Relaxed structures from a DFT study of CH3N(C)CH2CNCH adsorbed on Ni(111)

They can include metastable forms and reference structures, such as a clean host or a free molecule. Learned potentials proposed many of the starting structures, and made any amorphous part.

A slab (C5H6N2Ni64, net moment 36.6 μB), relaxed in rev-vdW-DF2 with the first 32 atoms held:
77
Lattice="9.8909 0 0 -4.9455 8.5658 0 0 0 22.5" pbc="T T F"
Ni 0 0 6
Ni 2.473 0 6
Ni 4.946 0 6
Ni 7.418 0 6
Ni -1.236 2.141 6
Ni 1.236 2.141 6
Ni 3.709 2.141 6
Ni 6.182 2.141 6
Ni -2.473 4.283 6
Ni 0 4.283 6
Ni 2.473 4.283 6
Ni 4.946 4.283 6
Ni -3.709 6.424 6
Ni -1.236 6.424 6
Ni 1.236 6.424 6
Ni 3.709 6.424 6
Ni 0 1.428 8.019
Ni 2.473 1.428 8.019
Ni 4.946 1.428 8.019
Ni 7.418 1.428 8.019
Ni -1.236 3.569 8.019
Ni 1.236 3.569 8.019
Ni 3.709 3.569 8.019
Ni 6.182 3.569 8.019
Ni -2.473 5.71 8.019
Ni 0 5.71 8.019
Ni 2.473 5.71 8.019
Ni 4.946 5.71 8.019
Ni -3.709 7.852 8.019
Ni -1.236 7.852 8.019
Ni 1.236 7.852 8.019
Ni 3.709 7.852 8.019
Ni 1.242 0.726 10.03
Ni 3.717 0.71 10.02
Ni 8.657 0.717 10.034
Ni -0.001 2.853 10.041
Ni 2.484 2.853 10.018
Ni 4.965 2.86 10.022
Ni 7.422 2.853 10.041
Ni -1.218 5 10.023
Ni 1.248 4.992 10.042
Ni 3.697 4.988 10.045
Ni 6.186 4.997 10.019
Ni -2.465 7.134 10.018
Ni 2.473 7.142 10.04
Ni 4.943 7.135 10.026
Ni 6.178 0.71 10.053
Ni 0.013 7.148 10.053
Ni -2.443 4.34 12.017
Ni -0.008 4.293 12.028
Ni 4.974 4.345 12.007
Ni -3.704 6.43 12.027
Ni -1.224 6.421 12.036
Ni 1.249 6.417 12.036
Ni 3.708 6.428 12.034
Ni -4.918 8.545 12.015
Ni -2.49 8.517 11.996
Ni -1.222 2.138 12.09
Ni 1.238 2.127 12.077
Ni 3.808 2.103 12.056
Ni 6.23 2.244 12.069
Ni -0.057 8.538 12.141
Ni 2.493 8.548 12.092
Ni 2.487 4.263 12.152
C 2.562 2.753 13.253
C 7.255 1.243 13.491
C 4.824 1.242 13.648
N 6.075 1.474 14.135
H 8.125 1.461 14.146
N 2.773 2.409 14.531
H 3.239 0.385 14.846
C 3.775 1.354 14.77
H 1.145 3.485 15.261
C 1.783 2.65 15.573
H 4.282 1.557 15.727
H 1.156 1.753 15.727
H 2.29 2.901 16.515

A slab (C5H6N2Ni64, net moment 36.3 μB), relaxed in rev-vdW-DF2 with the first 32 atoms held:
77
Lattice="9.8909 0 0 -4.9455 8.5658 0 0 0 22.5" pbc="T T F"
Ni 0 0 6
Ni 2.473 0 6
Ni 4.946 0 6
Ni 7.418 0 6
Ni -1.236 2.141 6
Ni 1.236 2.141 6
Ni 3.709 2.141 6
Ni 6.182 2.141 6
Ni -2.473 4.283 6
Ni 0 4.283 6
Ni 2.473 4.283 6
Ni 4.946 4.283 6
Ni -3.709 6.424 6
Ni -1.236 6.424 6
Ni 1.236 6.424 6
Ni 3.709 6.424 6
Ni 0 1.428 8.019
Ni 2.473 1.428 8.019
Ni 4.946 1.428 8.019
Ni 7.418 1.428 8.019
Ni -1.236 3.569 8.019
Ni 1.236 3.569 8.019
Ni 3.709 3.569 8.019
Ni 6.182 3.569 8.019
Ni -2.473 5.71 8.019
Ni 0 5.71 8.019
Ni 2.473 5.71 8.019
Ni 4.946 5.71 8.019
Ni -3.709 7.852 8.019
Ni -1.236 7.852 8.019
Ni 1.236 7.852 8.019
Ni 3.709 7.852 8.019
Ni 1.242 0.715 10.011
Ni 3.715 0.717 10.026
Ni 6.193 0.707 10.038
Ni 8.655 0.706 10.042
Ni 7.431 2.845 10.042
Ni 0.005 2.85 10.001
Ni 2.477 2.869 10.042
Ni 4.952 2.853 10.033
Ni -1.235 4.99 10.025
Ni 1.251 5 10.042
Ni 6.18 4.991 10.028
Ni -2.466 7.136 10.021
Ni 2.475 7.129 10.041
Ni 4.952 7.137 10.009
Ni 3.705 4.993 10.056
Ni 0.019 7.124 10.064
Ni 4.924 0.021 12.028
Ni 1.265 2.106 12.036
Ni 3.718 2.146 12.031
Ni 6.186 2.129 12.035
Ni -0.007 4.299 12.046
Ni 4.951 4.27 12.041
Ni 7.393 4.284 12.023
Ni -3.69 6.415 12.025
Ni -1.273 6.428 12.023
Ni -4.898 8.538 11.992
Ni -2.456 8.559 12.021
Ni 8.641 2.114 12.109
Ni 3.784 6.443 12.065
Ni 2.464 8.531 12.103
Ni 2.486 4.284 12.163
Ni 1.165 6.424 12.175
C -0.003 2.867 13.214
C 2.791 7.177 13.507
C 1.7 5.044 13.724
N 2.01 6.281 14.176
H 3.128 8 14.173
N 0.362 3.035 14.487
C 1.02 4.276 14.864
H -0.371 1.175 15.064
H 0.286 4.956 15.336
C 0.053 2.07 15.533
H 1.792 4.047 15.621
H 0.973 1.798 16.073
H -0.676 2.49 16.246

A slab (C5H6N2Ni64, net moment 36.5 μB), relaxed in rev-vdW-DF2 with the first 32 atoms held:
77
Lattice="9.8909 0 0 -4.9455 8.5658 0 0 0 22.5" pbc="T T F"
Ni 0 0 6
Ni 2.473 0 6
Ni 4.946 0 6
Ni 7.418 0 6
Ni -1.236 2.141 6
Ni 1.236 2.141 6
Ni 3.709 2.141 6
Ni 6.182 2.141 6
Ni -2.473 4.283 6
Ni 0 4.283 6
Ni 2.473 4.283 6
Ni 4.946 4.283 6
Ni -3.709 6.424 6
Ni -1.236 6.424 6
Ni 1.236 6.424 6
Ni 3.709 6.424 6
Ni 0 1.428 8.019
Ni 2.473 1.428 8.019
Ni 4.946 1.428 8.019
Ni 7.418 1.428 8.019
Ni -1.236 3.569 8.019
Ni 1.236 3.569 8.019
Ni 3.709 3.569 8.019
Ni 6.182 3.569 8.019
Ni -2.473 5.71 8.019
Ni 0 5.71 8.019
Ni 2.473 5.71 8.019
Ni 4.946 5.71 8.019
Ni -3.709 7.852 8.019
Ni -1.236 7.852 8.019
Ni 1.236 7.852 8.019
Ni 3.709 7.852 8.019
Ni 1.237 0.715 10.026
Ni 3.712 0.711 10.018
Ni 6.188 0.711 10.022
Ni 4.944 2.853 10.027
Ni -1.241 4.987 10.02
Ni 1.24 4.985 10.03
Ni 3.712 4.988 10.028
Ni 6.189 4.992 10.046
Ni -2.474 7.13 10.017
Ni 0.007 7.131 10.021
Ni 2.483 7.134 10.022
Ni 4.948 7.138 10.028
Ni 8.659 0.726 10.053
Ni 0.006 2.85 10.058
Ni 2.459 2.84 10.053
Ni 7.432 2.844 10.056
Ni 3.705 2.132 12.03
Ni 6.136 2.114 12.021
Ni 2.472 4.267 12.03
Ni 4.945 4.269 12.025
Ni -1.199 6.443 12.001
Ni 1.251 6.418 12.025
Ni 3.69 6.396 12.023
Ni 2.447 8.524 12.016
Ni -2.429 8.552 12.044
Ni 0.008 8.558 12.021
Ni 8.598 2.072 12.149
Ni 0.002 4.342 12.067
Ni 7.423 4.255 12.085
Ni 6.197 6.38 12.102
Ni 4.943 8.564 12.095
Ni 1.255 2.132 12.158
C -3.699 7.8 13.236
C -1.11 3.734 13.471
C 0.221 1.754 13.717
H -1.757 4.395 14.096
N -0.711 2.633 14.164
N -3.623 8.198 14.506
C 0.597 0.833 14.883
H -2.35 6.645 15.051
H 9.556 0.557 15.409
C -2.883 7.475 15.53
H 1.218 1.415 15.59
H -2.154 8.147 16.011
H -3.569 7.078 16.295

A slab (C5H6N2Ni64, net moment 36.3 μB), relaxed in rev-vdW-DF2 with the first 32 atoms held:
77
Lattice="9.8909 0 0 -4.9455 8.5658 0 0 0 22.5" pbc="T T F"
Ni 0 0 6
Ni 2.473 0 6
Ni 4.946 0 6
Ni 7.418 0 6
Ni -1.236 2.141 6
Ni 1.236 2.141 6
Ni 3.709 2.141 6
Ni 6.182 2.141 6
Ni -2.473 4.283 6
Ni 0 4.283 6
Ni 2.473 4.283 6
Ni 4.946 4.283 6
Ni -3.709 6.424 6
Ni -1.236 6.424 6
Ni 1.236 6.424 6
Ni 3.709 6.424 6
Ni 0 1.428 8.019
Ni 2.473 1.428 8.019
Ni 4.946 1.428 8.019
Ni 7.418 1.428 8.019
Ni -1.236 3.569 8.019
Ni 1.236 3.569 8.019
Ni 3.709 3.569 8.019
Ni 6.182 3.569 8.019
Ni -2.473 5.71 8.019
Ni 0 5.71 8.019
Ni 2.473 5.71 8.019
Ni 4.946 5.71 8.019
Ni -3.709 7.852 8.019
Ni -1.236 7.852 8.019
Ni 1.236 7.852 8.019
Ni 3.709 7.852 8.019
Ni 1.238 0.705 10.041
Ni 3.715 0.712 10.009
Ni 6.189 0.712 10.021
Ni 0.011 2.849 10.038
Ni 2.473 2.847 10.042
Ni 4.951 2.856 10.011
Ni 7.424 2.858 10.026
Ni -1.23 4.995 10.033
Ni 1.249 4.986 10.042
Ni 3.715 4.992 10.001
Ni 6.186 5.011 10.041
Ni -0.002 7.132 10.028
Ni 2.474 7.132 10.025
Ni 4.96 7.141 10.042
Ni 8.673 0.7 10.065
Ni -2.477 7.134 10.056
Ni 7.381 0.003 12.023
Ni 3.756 2.113 11.992
Ni 6.199 2.134 12.021
Ni 8.633 2.163 12.028
Ni 4.974 4.247 12.036
Ni -2.463 4.287 12.031
Ni 0.004 4.27 12.035
Ni -1.231 6.411 12.041
Ni 1.211 6.425 12.023
Ni 3.702 6.44 12.046
Ni 0.018 8.556 12.025
Ni 2.548 0.018 12.066
Ni 1.228 2.107 12.102
Ni 2.459 4.255 12.109
Ni 9.819 0 12.175
Ni -3.696 6.425 12.163
C 3.706 5.007 13.213
C 1.551 0.751 13.506
C 5.409 7.182 13.725
H 1.885 1.575 14.171
N -4.174 8.421 14.176
N 4.072 5.174 14.487
C 4.731 6.414 14.864
H 3.334 3.316 15.063
H 3.998 7.094 15.339
C 3.758 4.211 15.533
H 5.504 6.183 15.62
H 4.675 3.938 16.078
H 3.027 4.632 16.242
